Relaxed structures: Fm-3m MgO(100) on Pnma Nd2S3(101)

8 cells of MgO(100) on 1 of Nd2S3(101), with [001] along [010]; the film is strained by +3.5% and −3.4% in the plane and +0.3% along its normal. The learned potential PET-MAD placed the film on the substrate, for up to three pairs of terminations. DFT then relaxed up to 6 Å on each side of the interface, with the rest of the substrate held and the rest of the film rigid, and the same atoms of each slab alone.

The interface (72 Mg, 32 Nd, 72 O and 48 S atoms), relaxed in r2SCAN+rVV10:
224
Lattice="4.0437 0 0 0 17.3179 0 0 0 60.48" pbc="T T F"
Nd 1.009 9.821 7.021
S 3.032 11.866 7.237
S 3.033 7.912 7.287
S 3.034 4.715 8.179
Nd 1.013 2.804 8.845
Nd 1.01 12.854 9.212
Nd 1.013 6.623 9.262
S 1.014 15.518 9.411
S 3.037 1.199 9.768
S 1.012 9.787 9.799
S 3.034 12.823 11.17
S 1.012 4.17 11.302
S 3.035 7.074 11.307
Nd 3.036 15.897 11.319
Nd 3.034 9.918 11.831
Nd 3.035 2.452 12.455
S 1.014 0.459 12.578
S 1.011 14.789 13.444
Nd 1.011 6.345 13.535
S 1.011 11.043 13.538
S 3.033 8.331 14.338
Nd 3.033 13.03 14.341
S 3.033 4.585 14.431
S 3.033 1.567 15.245
Nd 1.011 16.87 15.425
Nd 1.011 9.454 16.02
Nd 1.011 3.438 16.289
S 1.011 12.302 16.399
S 3.033 15.221 16.511
S 1.011 6.503 16.635
S 3.033 9.642 17.985
S 1.011 0.924 18.109
S 3.033 3.843 18.221
Nd 3.033 12.707 18.332
Nd 3.033 6.691 18.6
Nd 3.033 16.593 19.195
S 1.011 14.578 19.376
S 1.011 11.56 20.189
Nd 1.011 3.116 20.28
S 1.011 7.814 20.283
S 3.033 5.102 21.083
Nd 3.033 9.801 21.086
S 3.033 1.356 21.176
S 3.033 15.656 21.99
Nd 1.011 13.641 22.17
Nd 1.011 6.225 22.765
Nd 1.011 0.209 23.033
S 1.011 9.073 23.144
S 3.033 11.992 23.256
S 1.011 3.274 23.38
S 3.033 6.413 24.73
S 1.011 15.013 24.854
S 3.033 0.614 24.966
Nd 3.033 9.478 25.076
Nd 3.033 3.462 25.345
Nd 3.033 13.364 25.94
S 1.011 11.349 26.12
S 1.011 8.331 26.934
S 1.011 4.585 27.027
Nd 1.011 17.204 27.024
S 3.033 1.873 27.827
Nd 3.033 6.572 27.83
S 3.033 15.445 27.921
S 3.033 12.44 28.753
Nd 1.011 10.485 28.865
Nd 1.011 3.025 29.446
S 1.011 0.103 30.013
S 1.011 5.881 29.97
S 3.033 8.738 29.986
Nd 1.011 14.341 29.994
S 3.033 3.184 31.385
S 1.011 11.722 31.54
Nd 3.033 0.119 31.902
S 3.033 14.772 31.862
Nd 3.033 6.302 31.968
Nd 3.033 10.075 32.352
S 1.012 8.225 33.146
S 1.011 4.983 33.743
S 1.011 1.008 33.762
Nd 3.03 3.13 34.152
Mg 1.021 0.248 36.443
O 3.041 4.433 36.447
Mg 1.02 8.939 36.53
O 1.022 2.455 36.586
Mg 1.019 4.643 36.559
O 1.02 6.757 36.629
Mg 3.042 6.837 36.562
O 3.042 8.945 36.563
O 1.021 11.1 36.556
Mg 3.042 11.117 36.639
Mg 1.021 13.27 36.595
O 3.042 13.257 36.595
O 1.021 15.424 36.585
Mg 3.043 15.412 36.603
O 3.043 0.29 36.652
Mg 3.044 2.32 36.902
Mg 3.043 0.206 38.739
O 1.021 0.283 38.742
O 1.02 4.588 38.693
Mg 3.042 4.618 38.729
O 3.042 6.743 38.69
Mg 1.02 6.78 38.692
O 1.02 8.934 38.701
Mg 3.042 8.936 38.69
Mg 1.021 11.091 38.702
O 3.042 11.092 38.713
O 1.021 13.254 38.714
Mg 3.042 13.263 38.708
Mg 1.021 15.429 38.696
O 3.043 15.415 38.723
Mg 1.021 2.421 38.789
O 3.043 2.447 38.816
Mg 1.021 0.255 40.834
O 3.042 0.262 40.842
Mg 1.02 4.612 40.83
O 3.042 4.611 40.826
O 1.02 6.764 40.816
Mg 3.042 6.774 40.82
Mg 1.02 8.933 40.815
O 3.042 8.924 40.816
O 1.021 11.09 40.822
Mg 3.042 11.094 40.822
Mg 1.021 13.256 40.82
O 3.042 13.254 40.825
O 1.021 15.418 40.827
Mg 3.042 15.409 40.832
O 1.021 2.444 40.853
Mg 3.043 2.43 40.864
O 1.021 0.271 42.934
Mg 3.042 0.271 42.934
Mg 1.021 2.435 42.934
O 3.042 2.435 42.934
O 1.021 4.6 42.934
Mg 3.042 4.6 42.934
Mg 1.021 6.765 42.934
O 3.042 6.765 42.934
O 1.021 8.929 42.934
Mg 3.042 8.929 42.934
Mg 1.021 11.094 42.934
O 3.042 11.094 42.934
O 1.021 13.259 42.934
Mg 3.042 13.259 42.934
Mg 1.021 15.424 42.934
O 3.042 15.424 42.934
Mg 1.021 0.271 45.034
O 3.042 0.271 45.034
O 1.021 2.435 45.034
Mg 3.042 2.435 45.034
Mg 1.021 4.6 45.034
O 3.042 4.6 45.034
O 1.021 6.765 45.034
Mg 3.042 6.765 45.034
Mg 1.021 8.929 45.034
O 3.042 8.929 45.034
O 1.021 11.094 45.034
Mg 3.042 11.094 45.034
Mg 1.021 13.259 45.034
O 3.042 13.259 45.034
O 1.021 15.424 45.034
Mg 3.042 15.424 45.034
O 1.021 0.271 47.133
Mg 3.042 0.271 47.133
Mg 1.021 2.435 47.133
O 3.042 2.435 47.133
O 1.021 4.6 47.133
Mg 3.042 4.6 47.133
Mg 1.021 6.765 47.133
O 3.042 6.765 47.133
O 1.021 8.929 47.133
Mg 3.042 8.929 47.133
Mg 1.021 11.094 47.133
O 3.042 11.094 47.133
O 1.021 13.259 47.133
Mg 3.042 13.259 47.133
Mg 1.021 15.424 47.133
O 3.042 15.424 47.133
Mg 1.02 0.269 49.236
O 3.041 0.269 49.218
O 1.019 2.434 49.218
Mg 3.042 2.434 49.236
Mg 1.02 4.599 49.236
O 3.041 4.598 49.218
O 1.019 6.763 49.218
Mg 3.042 6.763 49.236
Mg 1.02 8.928 49.236
O 3.041 8.928 49.218
O 1.019 11.093 49.218
Mg 3.042 11.093 49.236
Mg 1.02 13.258 49.236
O 3.041 13.257 49.218
O 1.019 15.422 49.218
Mg 3.042 15.422 49.236
O 1.018 0.267 51.313
Mg 3.041 0.271 51.332
Mg 1.019 2.436 51.332
O 3.04 2.432 51.313
O 1.018 4.597 51.313
Mg 3.041 4.6 51.332
Mg 1.019 6.765 51.332
O 3.04 6.761 51.313
O 1.018 8.926 51.313
Mg 3.041 8.93 51.332
Mg 1.019 11.095 51.332
O 3.04 11.091 51.313
O 1.018 13.255 51.313
Mg 3.041 13.259 51.332
Mg 1.019 15.424 51.332
O 3.04 15.42 51.313
Mg 1.019 0.268 53.421
O 3.041 0.267 53.438
O 1.02 2.431 53.438
Mg 3.041 2.432 53.421
Mg 1.019 4.597 53.421
O 3.041 4.596 53.438
O 1.02 6.761 53.438
Mg 3.041 6.762 53.421
Mg 1.019 8.927 53.421
O 3.041 8.926 53.438
O 1.02 11.09 53.438
Mg 3.041 11.091 53.421
Mg 1.019 13.256 53.421
O 3.041 13.255 53.438
O 1.02 15.42 53.438
Mg 3.041 15.421 53.421

The strained slab of Fm-3m MgO(100) alone (72 Mg and 72 O atoms), relaxed in r2SCAN+rVV10:
144
Lattice="4.0437 0 0 0 17.3179 0 0 0 30.24" pbc="T T F"
Mg 1.022 0.289 6.729
O 3.044 0.289 6.688
O 1.022 2.454 6.688
Mg 3.044 2.454 6.729
Mg 1.022 4.618 6.729
O 3.044 4.618 6.688
O 1.022 6.783 6.688
Mg 3.044 6.783 6.729
Mg 1.022 8.948 6.729
O 3.044 8.948 6.688
O 1.022 11.113 6.688
Mg 3.044 11.113 6.729
Mg 1.022 13.277 6.729
O 3.044 13.277 6.688
O 1.022 15.442 6.688
Mg 3.044 15.442 6.729
O 1.022 0.289 8.818
Mg 3.044 0.289 8.81
Mg 1.022 2.454 8.81
O 3.044 2.454 8.818
O 1.022 4.618 8.818
Mg 3.044 4.618 8.81
Mg 1.022 6.783 8.81
O 3.044 6.783 8.818
O 1.022 8.948 8.818
Mg 3.044 8.948 8.81
Mg 1.022 11.113 8.81
O 3.044 11.113 8.818
O 1.022 13.277 8.818
Mg 3.044 13.277 8.81
Mg 1.022 15.442 8.81
O 3.044 15.442 8.818
Mg 1.022 0.289 10.918
O 3.044 0.289 10.917
O 1.022 2.454 10.917
Mg 3.044 2.454 10.918
Mg 1.022 4.619 10.918
O 3.044 4.619 10.917
O 1.022 6.783 10.917
Mg 3.044 6.783 10.918
Mg 1.022 8.948 10.918
O 3.044 8.948 10.917
O 1.022 11.113 10.917
Mg 3.044 11.113 10.918
Mg 1.022 13.277 10.918
O 3.044 13.277 10.917
O 1.022 15.442 10.917
Mg 3.044 15.442 10.918
O 1.022 0.289 13.021
Mg 3.044 0.289 13.021
Mg 1.022 2.454 13.021
O 3.044 2.454 13.021
O 1.022 4.619 13.021
Mg 3.044 4.619 13.021
Mg 1.022 6.784 13.021
O 3.044 6.784 13.021
O 1.022 8.948 13.021
Mg 3.044 8.948 13.021
Mg 1.022 11.113 13.021
O 3.044 11.113 13.021
O 1.022 13.278 13.021
Mg 3.044 13.278 13.021
Mg 1.022 15.443 13.021
O 3.044 15.443 13.021
Mg 1.022 0.289 15.12
O 3.044 0.289 15.12
O 1.022 2.454 15.12
Mg 3.044 2.454 15.12
Mg 1.022 4.619 15.12
O 3.044 4.619 15.12
O 1.022 6.784 15.12
Mg 3.044 6.784 15.12
Mg 1.022 8.948 15.12
O 3.044 8.948 15.12
O 1.022 11.113 15.12
Mg 3.044 11.113 15.12
Mg 1.022 13.278 15.12
O 3.044 13.278 15.12
O 1.022 15.443 15.12
Mg 3.044 15.443 15.12
O 1.022 0.289 17.22
Mg 3.044 0.289 17.22
Mg 1.022 2.454 17.22
O 3.044 2.454 17.22
O 1.022 4.619 17.22
Mg 3.044 4.619 17.22
Mg 1.022 6.784 17.22
O 3.044 6.784 17.22
O 1.022 8.948 17.22
Mg 3.044 8.948 17.22
Mg 1.022 11.113 17.22
O 3.044 11.113 17.22
O 1.022 13.278 17.22
Mg 3.044 13.278 17.22
Mg 1.022 15.443 17.22
O 3.044 15.443 17.22
Mg 1.021 0.288 19.322
O 3.043 0.288 19.304
O 1.021 2.453 19.304
Mg 3.043 2.453 19.322
Mg 1.021 4.618 19.322
O 3.043 4.617 19.304
O 1.021 6.782 19.304
Mg 3.043 6.782 19.322
Mg 1.021 8.947 19.322
O 3.043 8.947 19.304
O 1.021 11.111 19.304
Mg 3.043 11.112 19.322
Mg 1.021 13.277 19.322
O 3.043 13.276 19.304
O 1.021 15.441 19.304
Mg 3.043 15.441 19.322
O 1.02 0.286 21.399
Mg 3.042 0.29 21.419
Mg 1.02 2.454 21.419
O 3.042 2.451 21.399
O 1.02 4.615 21.399
Mg 3.042 4.619 21.419
Mg 1.02 6.784 21.419
O 3.042 6.78 21.399
O 1.02 8.945 21.399
Mg 3.042 8.949 21.419
Mg 1.02 11.113 21.419
O 3.042 11.11 21.399
O 1.02 13.274 21.399
Mg 3.042 13.278 21.419
Mg 1.02 15.443 21.419
O 3.042 15.439 21.399
Mg 1.021 0.287 23.508
O 3.043 0.286 23.524
O 1.021 2.45 23.524
Mg 3.043 2.451 23.508
Mg 1.021 4.616 23.508
O 3.043 4.615 23.524
O 1.021 6.78 23.524
Mg 3.043 6.781 23.508
Mg 1.021 8.945 23.508
O 3.043 8.944 23.524
O 1.021 11.109 23.524
Mg 3.043 11.11 23.508
Mg 1.021 13.275 23.508
O 3.043 13.274 23.524
O 1.021 15.439 23.524
Mg 3.043 15.44 23.508
